Relaxed structures: Fm-3m YN(100) on P63/mmc WSe2(0001)

5 cells of YN(100) on 6 of WSe2(0001), with [011] along [11-20]; the film is strained by −0.8% and −4.5% in the plane and +1.3% along its normal. The learned potential PET-MAD placed the film on the substrate, for up to three pairs of terminations. DFT then relaxed up to 6 Å on each side of the interface, with the rest of the substrate held and the rest of the film rigid, and the same atoms of each slab alone.

The interface (50 N, 48 Se, 24 W and 50 Y atoms), relaxed in r2SCAN+rVV10:
172
Lattice="3.2993 0 0 0 17.1438 0 0 0 64" pbc="T T F"
Se 1.656 0.946 7.767
Se 0.006 3.803 7.767
Se 1.656 6.66 7.767
Se 0.006 9.517 7.767
Se 1.656 12.375 7.767
Se 0.006 15.232 7.767
W 0.004 1.898 9.43
W 1.653 4.755 9.43
W 0.004 7.613 9.43
W 1.653 10.47 9.43
W 0.004 13.327 9.43
W 1.653 16.185 9.43
Se 1.653 0.945 11.091
Se 0.004 3.802 11.091
Se 1.653 6.66 11.091
Se 0.004 9.517 11.091
Se 1.653 12.374 11.091
Se 0.004 15.232 11.091
Se 0 1.905 14.407
Se 1.65 4.762 14.407
Se 0 7.619 14.407
Se 1.65 10.477 14.407
Se 0 13.334 14.407
Se 1.65 16.191 14.407
W 1.65 0.952 16.073
W 0 3.81 16.073
W 1.65 6.667 16.073
W 0 9.524 16.073
W 1.65 12.382 16.073
W 0 15.239 16.073
Se 0 1.905 17.739
Se 1.65 4.762 17.739
Se 0 7.619 17.739
Se 1.65 10.477 17.739
Se 0 13.334 17.739
Se 1.65 16.191 17.739
Se 1.65 0.952 20.948
Se 0 3.81 20.948
Se 1.65 6.667 20.948
Se 0 9.524 20.948
Se 1.65 12.382 20.948
Se 0 15.239 20.948
W 0 1.905 22.615
W 1.65 4.762 22.615
W 0 7.619 22.615
W 1.65 10.477 22.615
W 0 13.334 22.615
W 1.65 16.191 22.615
Se 1.65 0.952 24.281
Se 0 3.81 24.281
Se 1.65 6.667 24.281
Se 0 9.524 24.281
Se 1.65 12.382 24.281
Se 0 15.239 24.281
Se 3.293 1.925 27.491
Se 3.294 13.309 27.512
Se 1.658 16.189 27.462
Se 1.658 4.779 27.562
Se 3.298 7.618 27.603
Se 1.656 10.456 27.58
W 1.643 0.943 29.137
W 0.009 15.245 29.134
W 0.009 3.792 29.206
W 1.643 12.394 29.202
W 1.648 6.656 29.264
W 0.008 9.529 29.262
Se 3.288 1.855 30.829
Se 1.665 16.189 30.803
Se 1.662 4.718 30.896
Se 3.297 7.617 30.931
Se 1.66 10.518 30.913
Se 3.288 13.378 30.852
Y 2.539 0.702 34.044
Y 2.527 4.135 34.047
Y 2.538 14.409 34.046
N 0.896 2.421 34.13
N 0.88 5.848 34.138
Y 2.54 7.559 34.055
N 0.879 9.267 34.141
Y 2.529 10.98 34.051
N 0.897 12.692 34.135
N 0.87 16.128 34.129
N 2.536 0.7 36.468
Y 0.886 2.415 36.486
N 2.534 4.128 36.477
Y 0.884 5.843 36.492
N 2.535 7.557 36.486
Y 0.886 9.27 36.494
N 2.534 10.985 36.48
Y 0.885 12.699 36.489
N 2.535 14.414 36.471
Y 0.886 16.129 36.485
Y 2.535 0.699 38.968
N 0.886 2.414 38.968
Y 2.535 4.128 38.968
N 0.886 5.842 38.968
Y 2.535 7.557 38.968
N 0.886 9.271 38.968
Y 2.535 10.985 38.968
N 0.886 12.7 38.968
Y 2.535 14.414 38.968
N 0.886 16.129 38.968
N 2.535 0.699 41.442
Y 0.886 2.414 41.442
N 2.535 4.128 41.442
Y 0.886 5.842 41.442
N 2.535 7.557 41.442
Y 0.886 9.271 41.442
N 2.535 10.985 41.442
Y 0.886 12.7 41.442
N 2.535 14.414 41.442
Y 0.886 16.129 41.442
Y 2.535 0.699 43.916
N 0.886 2.414 43.916
Y 2.535 4.128 43.916
N 0.886 5.842 43.916
Y 2.535 7.557 43.916
N 0.886 9.271 43.916
Y 2.535 10.985 43.916
N 0.886 12.7 43.916
Y 2.535 14.414 43.916
N 0.886 16.129 43.916
N 2.535 0.699 46.39
Y 0.886 2.414 46.39
N 2.535 4.128 46.39
Y 0.886 5.842 46.39
N 2.535 7.557 46.39
Y 0.886 9.271 46.39
N 2.535 10.985 46.39
Y 0.886 12.7 46.39
N 2.535 14.414 46.39
Y 0.886 16.129 46.39
Y 2.535 0.699 48.864
N 0.886 2.414 48.864
Y 2.535 4.128 48.864
N 0.886 5.842 48.864
Y 2.535 7.557 48.864
N 0.886 9.271 48.864
Y 2.535 10.985 48.864
N 0.886 12.7 48.864
Y 2.535 14.414 48.864
N 0.886 16.129 48.864
N 2.535 0.699 51.338
Y 0.886 2.414 51.338
N 2.535 4.128 51.338
Y 0.886 5.842 51.338
N 2.535 7.557 51.338
Y 0.886 9.271 51.338
N 2.535 10.985 51.338
Y 0.886 12.7 51.338
N 2.535 14.414 51.338
Y 0.886 16.129 51.338
Y 2.538 0.698 53.818
N 0.883 2.414 53.831
Y 2.538 4.127 53.818
N 0.883 5.842 53.831
Y 2.538 7.556 53.818
N 0.883 9.271 53.831
Y 2.538 10.985 53.818
N 0.883 12.7 53.831
Y 2.538 14.413 53.818
N 0.883 16.129 53.831
N 2.533 0.696 56.186
Y 0.886 2.411 56.241
N 2.533 4.125 56.186
Y 0.886 5.84 56.241
N 2.533 7.554 56.186
Y 0.886 9.269 56.241
N 2.533 10.983 56.186
Y 0.886 12.697 56.241
N 2.533 14.411 56.186
Y 0.886 16.126 56.241

The strained slab of Fm-3m YN(100) alone (50 N and 50 Y atoms), relaxed in r2SCAN+rVV10:
100
Lattice="3.2993 0 0 0 17.1438 0 0 0 35.84" pbc="T T F"
Y 2.539 0.697 6.83
Y 2.541 4.125 6.83
Y 2.541 7.554 6.831
Y 2.541 10.983 6.83
Y 2.541 14.412 6.83
N 0.888 2.41 6.886
N 0.888 5.839 6.886
N 0.888 9.268 6.886
N 0.887 12.696 6.886
N 0.887 16.126 6.886
N 2.537 0.701 9.242
N 2.538 4.129 9.241
N 2.538 7.557 9.241
N 2.538 10.986 9.241
N 2.538 14.415 9.241
Y 0.892 2.412 9.255
Y 0.893 5.84 9.255
Y 0.892 9.269 9.255
Y 0.892 12.698 9.254
Y 0.892 16.127 9.255
Y 2.541 0.699 11.737
N 0.891 2.414 11.737
Y 2.541 4.128 11.737
N 0.891 5.842 11.737
Y 2.541 7.557 11.737
N 0.891 9.271 11.737
Y 2.541 10.985 11.737
N 0.891 12.7 11.737
Y 2.541 14.414 11.737
N 0.891 16.129 11.737
N 2.541 0.699 14.211
Y 0.891 2.414 14.211
N 2.541 4.128 14.211
Y 0.891 5.842 14.211
N 2.541 7.557 14.211
Y 0.891 9.271 14.211
N 2.541 10.985 14.211
Y 0.891 12.7 14.211
N 2.541 14.414 14.211
Y 0.891 16.129 14.211
Y 2.541 0.699 16.685
N 0.891 2.414 16.685
Y 2.541 4.128 16.685
N 0.891 5.842 16.685
Y 2.541 7.557 16.685
N 0.891 9.271 16.685
Y 2.541 10.985 16.685
N 0.891 12.7 16.685
Y 2.541 14.414 16.685
N 0.891 16.129 16.685
N 2.541 0.699 19.159
Y 0.891 2.414 19.159
N 2.541 4.128 19.159
Y 0.891 5.842 19.159
N 2.541 7.557 19.159
Y 0.891 9.271 19.159
N 2.541 10.985 19.159
Y 0.891 12.7 19.159
N 2.541 14.414 19.159
Y 0.891 16.129 19.159
Y 2.541 0.699 21.633
N 0.891 2.414 21.633
Y 2.541 4.128 21.633
N 0.891 5.842 21.633
Y 2.541 7.557 21.633
N 0.891 9.271 21.633
Y 2.541 10.985 21.633
N 0.891 12.7 21.633
Y 2.541 14.414 21.633
N 0.891 16.129 21.633
N 2.541 0.699 24.107
Y 0.891 2.414 24.107
N 2.541 4.128 24.107
Y 0.891 5.842 24.107
N 2.541 7.557 24.107
Y 0.891 9.271 24.107
N 2.541 10.985 24.107
Y 0.891 12.7 24.107
N 2.541 14.414 24.107
Y 0.891 16.129 24.107
Y 2.543 0.698 26.587
N 0.888 2.414 26.6
Y 2.543 4.127 26.587
N 0.888 5.842 26.6
Y 2.543 7.556 26.587
N 0.888 9.271 26.6
Y 2.543 10.985 26.587
N 0.888 12.7 26.6
Y 2.543 14.413 26.587
N 0.888 16.129 26.6
N 2.538 0.696 28.955
Y 0.891 2.411 29.01
N 2.538 4.125 28.955
Y 0.891 5.84 29.01
N 2.538 7.554 28.955
Y 0.891 9.269 29.01
N 2.538 10.983 28.955
Y 0.891 12.697 29.01
N 2.538 14.411 28.955
Y 0.891 16.126 29.01
